Relaxed structures: Hf4IrAs

Films of Hf4IrAs with (101) faces were cut to different thicknesses. Each has the bulk's composition, and bare surfaces. Indices refer to the conventional cell of the ordered crystal (P4/mcc). The in-plane lattice was held at the bulk's, and all atoms relaxed.

Hf4IrAs (P4/mcc), relaxed in r2SCAN+rVV10:
{"group": "P4/mcc", "cell": {"a": 6.455, "c": 5.55}, "sites": [["As", "2c", 0.5, 0.5, 0.25], ["Hf", "8m", 0.1564, 0.3342, 0], ["Ir", "2a", 0, 0, 0.25]]}

The (101) surface of Hf4IrAs (P4/mcc), 4.2 Å film, relaxed in r2SCAN:
12
Lattice="6.4754 0 0 0 8.5429 0 0 0 15.871" pbc="T T F"
As 3.228 1.665 6.497
Hf 5.383 3.575 6.663
Hf 2.332 7.436 6.805
Ir 6.457 6.104 7
Hf 2.144 4.139 7.265
Hf 5.295 8.483 7.414
Hf 1.181 1.367 8.457
Hf 4.332 5.711 8.606
Ir 0.018 3.746 8.871
Hf 4.144 2.413 9.066
Hf 1.092 6.275 9.208
As 3.248 8.184 9.374

The (101) surface of Hf4IrAs (P4/mcc), 4.2 Å film, relaxed in PBEsol:
12
Lattice="6.432 0 0 0 8.4735 0 0 0 15.871" pbc="T T F"
As 3.203 1.645 6.503
Hf 5.35 3.502 6.688
Hf 2.333 7.39 6.816
Ir 6.424 6.035 6.971
Hf 2.128 4.097 7.274
Hf 5.255 8.407 7.429
Hf 1.177 1.362 8.442
Hf 4.304 5.673 8.597
Ir 0.008 3.734 8.9
Hf 4.099 2.379 9.055
Hf 1.082 6.267 9.183
As 3.229 8.124 9.368

The (101) surface of Hf4IrAs (P4/mcc), 4.2 Å film, relaxed in r2SCAN+rVV10:
12
Lattice="6.4552 0 0 0 8.5127 0 0 0 15.871" pbc="T T F"
As 3.215 1.658 6.499
Hf 5.365 3.553 6.664
Hf 2.327 7.41 6.801
Ir 6.44 6.077 6.996
Hf 2.135 4.126 7.262
Hf 5.28 8.453 7.414
Hf 1.175 1.361 8.457
Hf 4.32 5.689 8.609
Ir 0.015 3.737 8.875
Hf 4.128 2.404 9.07
Hf 1.09 6.262 9.207
As 3.24 8.156 9.372

The (101) surface of Hf4IrAs (P4/mcc), 6.3 Å film, relaxed in r2SCAN:
18
Lattice="6.4754 0 0 0 8.5429 0 0 0 17.9644" pbc="T T F"
As 3.239 1.768 6.534
Hf 2.124 7.612 6.628
Hf 5.341 3.53 6.701
Ir 0.147 5.945 6.881
Hf 2.159 4.244 7.332
Hf 5.434 8.31 7.341
Hf 1.031 1.411 8.634
Hf 4.331 5.777 8.719
Ir 0.031 4.02 8.982
As 3.226 8.292 8.982
Hf 4.331 2.264 9.246
Hf 1.031 6.63 9.331
Hf 2.159 3.797 10.633
Hf 5.434 8.273 10.623
Ir 0.147 2.096 11.083
Hf 2.124 0.428 11.336
Hf 5.341 4.51 11.264
As 3.239 6.272 11.43

The (101) surface of Hf4IrAs (P4/mcc), 6.3 Å film, relaxed in PBEsol:
18
Lattice="6.432 0 0 0 8.4735 0 0 0 17.9644" pbc="T T F"
As 3.201 1.716 6.588
Hf 5.296 3.471 6.723
Hf 2.142 7.5 6.652
Ir 0.143 5.869 6.889
Hf 2.153 4.185 7.343
Hf 5.397 8.23 7.362
Hf 1.02 1.391 8.628
Hf 4.294 5.734 8.711
Ir 0.033 3.988 8.982
As 3.202 8.224 8.982
Hf 4.294 2.241 9.253
Hf 1.02 6.584 9.336
Hf 2.153 3.79 10.622
Hf 5.397 8.219 10.602
Ir 0.143 2.106 11.076
Hf 5.296 4.504 11.242
Hf 2.142 0.475 11.312
As 3.201 6.259 11.376

The (101) surface of Hf4IrAs (P4/mcc), 6.3 Å film, relaxed in r2SCAN+rVV10:
18
Lattice="6.4552 0 0 0 8.5127 0 0 0 17.9644" pbc="T T F"
As 3.225 1.752 6.542
Hf 2.124 7.571 6.631
Hf 5.332 3.503 6.698
Ir 0.14 5.915 6.886
Hf 2.154 4.223 7.332
Hf 5.415 8.28 7.341
Hf 1.026 1.404 8.63
Hf 4.315 5.753 8.717
Ir 0.032 4.006 8.982
As 3.216 8.262 8.982
Hf 4.315 2.259 9.247
Hf 1.026 6.608 9.334
Hf 2.154 3.789 10.632
Hf 5.415 8.245 10.623
Ir 0.14 2.097 11.079
Hf 2.124 0.441 11.333
Hf 5.332 4.509 11.266
As 3.225 6.26 11.423

The (101) surface of Hf4IrAs (P4/mcc), 8.4 Å film, relaxed in r2SCAN:
24
Lattice="6.4754 0 0 0 8.5429 0 0 0 20.0577" pbc="T T F"
As 3.202 1.764 6.558
Hf 5.287 3.511 6.658
Hf 2.133 7.539 6.664
Ir 0.058 5.962 6.883
Hf 2.091 4.214 7.339
Hf 5.374 8.348 7.29
Hf 0.99 1.393 8.618
Hf 4.288 5.731 8.617
Ir 6.444 3.936 8.909
As 3.224 8.342 8.983
Hf 4.283 2.315 9.325
Hf 1.003 6.561 9.327
Hf 2.193 3.917 10.733
Hf 5.473 8.213 10.731
Ir 0.031 2.296 11.149
As 3.252 6.432 11.075
Hf 2.188 0.501 11.441
Hf 5.485 4.839 11.44
Hf 4.385 2.017 12.719
Hf 1.102 6.427 12.767
Ir 6.417 0.269 13.175
Hf 1.189 2.72 13.399
Hf 4.342 7.236 13.394
As 3.273 4.467 13.5

The (101) surface of Hf4IrAs (P4/mcc), 8.4 Å film, relaxed in PBEsol:
24
Lattice="6.432 0 0 0 8.4735 0 0 0 20.0577" pbc="T T F"
As 3.17 1.698 6.63
Hf 5.252 3.438 6.695
Hf 2.153 7.435 6.695
Ir 0.069 5.876 6.893
Hf 5.35 8.25 7.32
Hf 2.089 4.147 7.373
Hf 0.985 1.364 8.625
Hf 4.261 5.682 8.622
Ir 6.401 3.905 8.932
As 3.207 8.263 9.005
Hf 4.24 2.291 9.338
Hf 0.997 6.513 9.334
Hf 2.192 3.89 10.72
Hf 5.435 8.141 10.723
Ir 0.031 2.276 11.126
As 3.225 6.391 11.053
Hf 2.171 0.499 11.436
Hf 5.446 4.817 11.433
Hf 4.343 2.033 12.685
Hf 1.082 6.404 12.737
Ir 6.363 0.305 13.165
Hf 1.18 2.742 13.363
As 3.262 4.483 13.427
Hf 4.279 7.219 13.363

The (101) surface of Hf4IrAs (P4/mcc), 8.4 Å film, relaxed in r2SCAN+rVV10:
24
Lattice="6.4552 0 0 0 8.5127 0 0 0 20.0577" pbc="T T F"
As 3.188 1.747 6.571
Hf 5.276 3.487 6.663
Hf 2.133 7.501 6.668
Ir 0.054 5.932 6.888
Hf 2.087 4.193 7.345
Hf 5.357 8.316 7.294
Hf 0.987 1.382 8.619
Hf 4.276 5.706 8.623
Ir 6.426 3.922 8.915
As 3.215 8.308 8.986
Hf 4.265 2.306 9.328
Hf 1 6.539 9.329
Hf 2.19 3.904 10.73
Hf 5.455 8.183 10.729
Ir 0.029 2.288 11.142
As 3.24 6.414 11.071
Hf 2.18 0.504 11.435
Hf 5.468 4.827 11.439
Hf 4.368 2.017 12.712
Hf 1.098 6.406 12.764
Ir 6.401 0.277 13.17
Hf 1.179 2.723 13.394
Hf 4.322 7.221 13.39
As 3.267 4.462 13.486
